Relaxed structures from a DFT study of interstitial O in amorphous Ga-Zn oxide (Ga:Zn = 2:1)

They can include metastable forms and reference structures, such as a clean host or a free molecule. Learned potentials proposed many of the starting structures, and made any amorphous part.

A periodic cell (Ga48O97Zn24, charge -1, net moment 1 μB), relaxed in HSE06:
169
Lattice="12.7739 0 0 0 12.7739 0 0 0 12.7739" pbc="T T T"
Ga 11.505 9.266 0.014
Ga 8.966 1.679 0.092
Ga 0.919 4.565 0.067
O 7.137 4.928 0.327
O 2.778 11.575 0.441
Ga 4.615 11.746 0.374
Ga 9.045 11.509 0.49
Ga 3.644 5.562 0.557
Ga 4.227 8.546 0.714
Zn 3.453 2.918 1.016
O 10.809 7.86 1.009
Ga 1.94 10.016 1.035
O 0.066 10.005 1.089
O 9.818 0.264 1.213
O 12.659 0.851 1.199
Ga 7.114 9.005 1.221
Ga 11.557 6.203 1.258
Zn 1.667 0.135 1.389
O 7.882 2.439 1.459
O 2.214 4.569 1.453
O 7.759 10.686 1.464
O 3.058 1.297 1.724
Ga 6.524 3.797 1.717
Zn 8.395 5.87 1.701
O 12.615 3.955 1.756
O 10.145 5.113 1.858
O 5.359 12.377 1.901
O 8.238 7.763 2.044
O 5.599 8.419 2.087
O 3.041 8.964 2.246
Ga 11.245 0.669 2.312
O 5.057 3.024 2.42
O 4.257 5.916 2.366
Ga 9.839 8.417 2.535
O 10.425 10.114 2.512
O 12.7 6.518 2.631
Ga 11.105 3.827 2.809
Ga 12.301 10.609 2.83
O 1.312 11.449 2.762
O 7.041 5.157 2.937
Zn 4.495 1.13 2.97
O 10.362 2.157 3.029
Ga 8.518 1.755 3.092
Ga 1.069 4.641 3.065
Zn 3.036 7.214 3.215
Ga 6.496 11.919 3.252
Zn 6.055 6.939 3.398
O 8.167 12.745 3.461
Zn 4.069 4.353 3.591
O 11.47 12.16 3.556
Zn 4.554 9.511 3.656
Zn 9.581 11.416 3.775
O 2.305 3.457 3.884
O 1.853 6.045 4.134
O 10.28 7.423 4.066
Ga 12.159 7.408 4.127
O 12.72 9.23 4.085
O 6.242 10.343 4.068
O 12.075 4.24 4.316
Ga 2.099 11.934 4.325
O 5.516 0.343 4.478
O 7.681 2.573 4.451
O 4.453 7.642 4.601
Zn 7.165 4.398 4.747
O 2.76 0.791 4.824
O 3.391 10.699 4.787
O 7.348 7.59 4.859
O 5.212 4.494 5.203
Zn 7.359 9.489 5.33
O 9.115 10.364 5.297
Ga 1.979 2.47 5.36
Ga 8.951 6.939 5.382
Zn 7.035 1.081 5.479
O 0.755 11.609 5.588
O 8.717 5.127 5.702
O 0.258 1.83 5.815
Ga 1.285 5.912 5.844
Ga 0.254 9.822 5.814
O 12.607 7.068 5.881
Ga 12 3.468 6.022
Zn 4.262 0.475 6.109
O 10.258 2.631 6.347
Ga 4.29 7.223 6.345
O 1.035 4.22 6.403
Ga 12.68 0.178 6.506
Ga 4.942 3.405 6.621
Ga 3.289 10.346 6.568
O 10.903 12.533 6.629
O 8.209 0.136 6.655
O 3.232 2.731 6.75
Ga 10.173 10.81 6.704
O 1.736 9.35 6.77
O 11.583 9.671 6.848
O 5.697 1.676 6.914
O 2.596 6.65 6.933
O 9.494 7.732 6.973
Ga 9.651 1.107 7.176
Ga 9.394 4.207 7.173
O 4.212 8.924 7.233
O 11.251 4.671 7.325
Zn 11.431 7.683 7.429
O 6.903 9.689 7.392
O 3.395 11.964 7.425
O 5.531 6.816 7.665
O 6.044 3.99 7.957
Zn 7.532 11.626 7.963
Zn 2.168 3.718 8.078
Ga 1.917 8.026 8.062
Ga 8.474 8.784 8.098
O 8.445 2.644 8.239
O 9.188 10.535 8.256
O 0.426 12.696 8.284
Ga 5.664 8.629 8.39
O 8.5 5.339 8.52
Ga 6.589 2.105 8.559
Ga 6.644 5.62 8.577
O 0.181 8.157 8.708
O 0.525 3.055 8.8
Ga 2.159 12.146 8.84
O 10.247 0.921 9.026
Ga 12.109 4.467 8.974
O 6.923 0.273 9.158
O 7.271 7.684 9.16
O 11.064 6.406 9.281
O 3.299 4.544 9.443
Ga 11.75 12.728 9.543
O 2.75 7.591 9.626
O 1.958 10.491 9.599
Ga 9.529 2.452 9.762
O 0.619 5.631 9.782
Ga 9.325 6.439 9.775
O 9.258 8.32 9.833
Zn 0.118 9.897 9.784
O 11.376 11.006 9.845
O 2.628 0.806 9.865
O 10.815 3.686 10.045
O 5.044 9.29 9.988
O 5.56 2.354 10.082
Zn 1.143 2.013 10.255
Ga 2.407 5.893 10.257
Ga 12.431 7.125 10.259
Zn 9.607 10.324 10.367
Zn 4.365 0.962 10.456
O 6.373 5.267 10.47
Zn 4.709 3.977 10.63
Zn 3.129 9.262 10.644
O 7.57 10.719 10.642
Ga 7.002 12.475 10.888
O 12.485 0.79 10.966
O 8.354 2.679 11.212
O 12.339 8.597 11.297
Ga 6.327 9.533 11.256
Ga 7.727 4.386 11.423
O 9.138 5.57 11.391
O 5.302 12.569 11.628
Zn 10.689 4.398 11.865
O 0.859 2.939 12.008
O 2.186 5.742 12.049
Zn 6.313 6.562 12.042
O 8.331 0.102 12.072
O 7.182 8.257 12.257
O 10.114 10.368 12.308
O 12.138 5.601 12.39
Ga 12.25 1.801 12.471
O 2.664 8.955 12.469
O 4.428 4.023 12.564
O 4.557 6.984 12.561
O 10.598 2.594 12.684
O 5.261 10.022 12.759

A periodic cell (Ga48O97Zn24, charge -2), relaxed in r2SCAN:
169
Lattice="12.7739 0 0 0 12.7739 0 0 0 12.7739" pbc="T T T"
Ga 0.936 4.576 0.048
Ga 8.966 1.678 0.104
O 7.122 4.915 0.342
O 2.782 11.587 0.417
Ga 4.629 11.737 0.375
Ga 9.062 11.498 0.475
Ga 3.661 5.56 0.555
Ga 4.234 8.543 0.698
Zn 3.467 2.899 1
O 10.802 7.855 0.99
Ga 1.946 10.021 1.011
O 0.074 10.013 1.077
O 9.822 0.259 1.217
O 12.661 0.866 1.192
Ga 11.553 6.195 1.247
Ga 7.108 9.014 1.198
Zn 1.661 0.139 1.363
O 2.216 4.574 1.448
O 7.874 2.429 1.475
O 7.766 10.69 1.46
O 3.038 1.306 1.747
Ga 6.521 3.791 1.739
Zn 8.38 5.87 1.678
O 12.606 3.961 1.755
O 10.133 5.12 1.861
O 5.318 12.35 1.941
O 8.224 7.762 2.03
O 5.597 8.428 2.082
O 3.034 8.967 2.23
Ga 11.248 0.678 2.313
O 5.046 3.012 2.432
O 4.268 5.914 2.363
Ga 9.827 8.424 2.516
O 10.428 10.122 2.492
O 12.708 6.534 2.613
Ga 11.093 3.831 2.813
Ga 12.306 10.624 2.815
O 1.319 11.47 2.75
Zn 4.452 1.127 3.018
O 7.045 5.159 2.953
Ga 8.508 1.756 3.114
O 10.357 2.156 3.055
Ga 1.069 4.645 3.054
Zn 3.019 7.217 3.187
Ga 6.482 11.918 3.288
Zn 6.056 6.942 3.394
O 8.16 12.743 3.471
Zn 4.063 4.352 3.594
O 11.47 12.165 3.56
Zn 4.555 9.515 3.651
Zn 9.572 11.41 3.758
O 2.304 3.454 3.871
O 1.859 6.043 4.128
O 10.27 7.433 4.051
Ga 12.148 7.425 4.108
O 12.735 9.243 4.065
O 6.244 10.332 4.098
O 12.059 4.259 4.324
Ga 2.114 11.962 4.314
O 5.507 0.352 4.502
O 7.662 2.585 4.467
O 4.428 7.652 4.561
O 2.778 0.823 4.821
Zn 7.156 4.419 4.776
O 7.334 7.589 4.849
O 3.38 10.697 4.776
O 5.2 4.501 5.201
O 9.106 10.35 5.27
Ga 1.973 2.507 5.379
Ga 8.944 6.951 5.385
Zn 7.345 9.478 5.393
Zn 7.025 1.095 5.504
O 0.765 11.638 5.574
O 8.714 5.134 5.719
O 0.247 1.838 5.798
Ga 1.245 5.918 5.832
Ga 0.263 9.854 5.793
O 12.583 7.093 5.867
Ga 11.983 3.474 6.035
Zn 4.253 0.516 6.144
Ga 4.243 7.22 6.303
O 10.242 2.642 6.362
O 1.039 4.212 6.382
Ga 12.661 0.19 6.496
Ga 3.3 10.348 6.569
O 10.882 12.551 6.596
O 8.189 0.117 6.653
Ga 4.948 3.456 6.663
Ga 10.134 10.826 6.694
O 3.235 2.75 6.773
O 1.722 9.373 6.787
O 11.588 9.729 6.825
O 5.691 1.702 6.929
O 2.546 6.66 6.92
O 9.497 7.735 6.97
Ga 9.625 1.108 7.182
Ga 9.398 4.239 7.214
O 4.232 8.926 7.197
O 11.261 4.687 7.339
Zn 11.397 7.792 7.401
O 6.931 9.646 7.419
O 3.389 11.98 7.42
O 5.444 6.739 7.586
O 6.097 4.021 7.973
Zn 7.518 11.591 7.976
Zn 2.156 3.756 8.091
Ga 1.861 8.016 8.055
Ga 8.5 8.734 8.228
O 8.448 2.619 8.254
O 9.184 10.558 8.257
O 0.421 12.715 8.275
Ga 5.679 8.528 8.367
Ga 6.592 2.119 8.572
O 8.549 5.331 8.581
Ga 6.681 5.707 8.585
O 0.106 8.117 8.697
O 0.517 3.065 8.787
Ga 2.147 12.148 8.834
O 10.218 0.864 9.031
Ga 12.081 4.477 9.026
O 7.202 7.581 9.139
O 6.906 0.262 9.151
O 3.338 4.559 9.421
O 11.089 6.152 9.512
Ga 11.751 12.721 9.55
O 2.743 7.624 9.605
O 1.957 10.486 9.584
O 0.694 5.636 9.745
O 9.614 8.352 9.718
Ga 9.519 2.402 9.783
Ga 9.33 6.531 9.829
Zn 0.129 9.859 9.79
O 2.622 0.804 9.874
O 11.423 10.996 9.86
O 5.042 9.279 9.954
O 5.554 2.348 10.091
O 10.877 3.534 10.109
Zn 1.134 2.023 10.237
Ga 2.452 5.915 10.245
Ga 12.433 7.078 10.299
Zn 9.678 10.235 10.343
Zn 4.362 0.953 10.459
O 6.357 5.247 10.485
Zn 4.722 3.981 10.625
Zn 3.152 9.28 10.62
O 7.593 10.693 10.631
Ga 7.018 12.449 10.876
O 12.486 0.797 10.971
O 8.338 2.661 11.23
Ga 6.335 9.508 11.213
O 12.436 8.573 11.325
Ga 7.722 4.379 11.426
O 9.113 5.589 11.436
O 5.317 12.572 11.636
Zn 10.672 4.418 11.836
O 0.873 2.942 12
O 2.211 5.757 12.042
Zn 6.336 6.565 12.004
O 8.344 0.095 12.065
O 7.208 8.251 12.236
O 10.137 10.359 12.298
O 12.15 5.605 12.374
O 2.679 8.96 12.443
Ga 12.236 1.831 12.464
O 4.579 6.98 12.547
O 4.427 4.008 12.561
O 10.591 2.625 12.742
O 5.283 10.014 12.744
Ga 11.526 9.252 12.768

A periodic cell (Ga48O97Zn24, charge -2), relaxed in HSE06:
169
Lattice="12.7739 0 0 0 12.7739 0 0 0 12.7739" pbc="T T T"
Ga 11.54 9.248 0.001
Ga 8.966 1.672 0.103
Ga 0.93 4.566 0.059
O 7.117 4.901 0.34
O 2.796 11.573 0.436
Ga 4.638 11.728 0.381
Ga 3.655 5.548 0.549
Ga 9.07 11.492 0.458
Ga 4.245 8.536 0.697
Zn 3.454 2.901 1.005
O 10.818 7.848 0.984
Ga 1.96 10.006 1
O 0.093 10.007 1.08
O 9.817 0.252 1.214
O 12.657 0.856 1.182
Ga 7.12 8.996 1.187
Ga 11.554 6.185 1.262
Zn 1.664 0.132 1.372
O 2.214 4.56 1.447
O 7.793 10.659 1.433
O 7.877 2.418 1.475
O 3.05 1.293 1.738
Ga 6.533 3.782 1.739
Zn 8.386 5.855 1.677
O 12.613 3.951 1.788
O 10.142 5.118 1.89
O 5.345 12.346 1.933
O 8.241 7.75 2.011
O 5.609 8.419 2.073
O 3.045 8.96 2.222
Ga 11.247 0.674 2.301
O 5.054 3.011 2.417
O 4.257 5.903 2.355
Ga 9.836 8.416 2.501
O 10.449 10.104 2.491
O 12.704 6.541 2.618
Ga 11.1 3.827 2.835
Ga 12.318 10.624 2.814
O 1.316 11.485 2.768
O 7.047 5.151 2.947
Zn 4.484 1.129 2.986
O 10.361 2.149 3.043
Ga 8.518 1.738 3.105
Ga 1.08 4.631 3.061
Zn 3.026 7.204 3.185
Ga 6.473 11.922 3.308
Zn 6.063 6.947 3.394
O 11.466 12.16 3.54
O 8.155 12.731 3.46
Zn 4.079 4.344 3.593
Zn 4.541 9.513 3.659
Zn 9.575 11.397 3.738
O 2.311 3.456 3.887
O 10.275 7.445 4.047
O 1.848 6.04 4.122
Ga 12.151 7.439 4.1
O 12.747 9.251 4.068
O 6.227 10.334 4.099
O 12.055 4.254 4.345
Ga 2.108 11.976 4.328
O 5.506 0.356 4.501
O 7.686 2.57 4.458
O 4.423 7.649 4.564
O 2.766 0.829 4.848
Zn 7.179 4.402 4.764
O 7.348 7.594 4.835
O 3.365 10.704 4.79
O 5.224 4.471 5.19
O 9.095 10.374 5.269
Ga 1.974 2.515 5.395
Ga 8.949 6.951 5.372
Zn 7.345 9.483 5.386
Zn 7.024 1.101 5.507
O 0.757 11.657 5.582
O 8.725 5.14 5.717
O 0.25 1.853 5.826
Ga 1.24 5.92 5.822
Ga 0.27 9.875 5.786
O 12.584 7.096 5.853
Zn 4.248 0.522 6.147
Ga 11.988 3.485 6.054
Ga 4.231 7.246 6.311
O 10.246 2.658 6.396
O 1.041 4.225 6.39
Ga 12.655 0.203 6.507
Ga 3.292 10.357 6.579
O 10.879 12.566 6.605
O 8.189 0.131 6.666
Ga 4.954 3.458 6.662
Ga 10.123 10.846 6.688
O 3.238 2.777 6.778
O 1.712 9.39 6.803
O 11.578 9.752 6.788
O 5.689 1.705 6.93
O 2.53 6.686 6.904
O 9.493 7.74 6.955
Ga 9.621 1.12 7.194
Ga 9.41 4.257 7.216
O 4.239 8.943 7.192
Zn 11.393 7.83 7.347
O 11.27 4.696 7.358
O 6.934 9.642 7.42
O 3.384 11.982 7.43
O 5.434 6.745 7.58
O 6.091 4.025 7.972
Ga 1.83 8.015 8.05
Zn 7.523 11.594 7.983
Zn 2.162 3.781 8.098
Ga 8.499 8.729 8.217
O 9.183 10.55 8.248
O 8.436 2.615 8.267
O 0.416 12.725 8.282
Ga 5.685 8.527 8.361
Ga 6.587 2.115 8.572
O 8.547 5.334 8.569
Ga 6.676 5.707 8.578
O 0.074 8.135 8.677
O 0.536 3.088 8.815
Ga 2.141 12.158 8.838
O 10.212 0.867 9.036
Ga 12.083 4.478 9.044
O 7.204 7.57 9.117
O 6.889 0.254 9.161
O 3.331 4.596 9.431
Ga 11.743 12.727 9.55
O 11.076 6.122 9.578
O 2.707 7.638 9.6
O 1.952 10.505 9.599
O 0.687 5.67 9.73
O 9.603 8.339 9.707
Ga 9.509 2.401 9.786
Ga 9.316 6.524 9.831
Zn 0.131 9.876 9.807
O 11.419 11.004 9.85
O 2.626 0.799 9.884
O 5.052 9.262 9.952
O 5.538 2.348 10.075
O 10.874 3.518 10.104
Zn 1.135 2.016 10.249
Ga 2.433 5.934 10.258
Ga 12.416 7.105 10.265
Zn 9.688 10.217 10.341
Zn 4.373 0.937 10.46
O 6.361 5.242 10.479
Zn 4.716 3.985 10.612
Zn 3.155 9.284 10.608
O 7.591 10.688 10.639
Ga 7.021 12.44 10.882
O 12.48 0.796 10.969
O 8.334 2.658 11.233
Ga 6.333 9.506 11.215
O 12.436 8.575 11.32
Ga 7.711 4.369 11.426
O 9.093 5.576 11.43
O 5.323 12.564 11.644
Zn 10.669 4.421 11.817
O 0.867 2.935 12.015
O 2.197 5.753 12.05
Zn 6.322 6.552 12.001
O 8.35 0.092 12.06
O 7.193 8.239 12.227
O 10.161 10.36 12.296
O 12.145 5.573 12.407
O 2.697 8.959 12.437
Ga 12.229 1.824 12.461
O 4.407 4.002 12.548
O 4.572 6.97 12.553
O 10.585 2.613 12.728
O 5.285 10.01 12.742
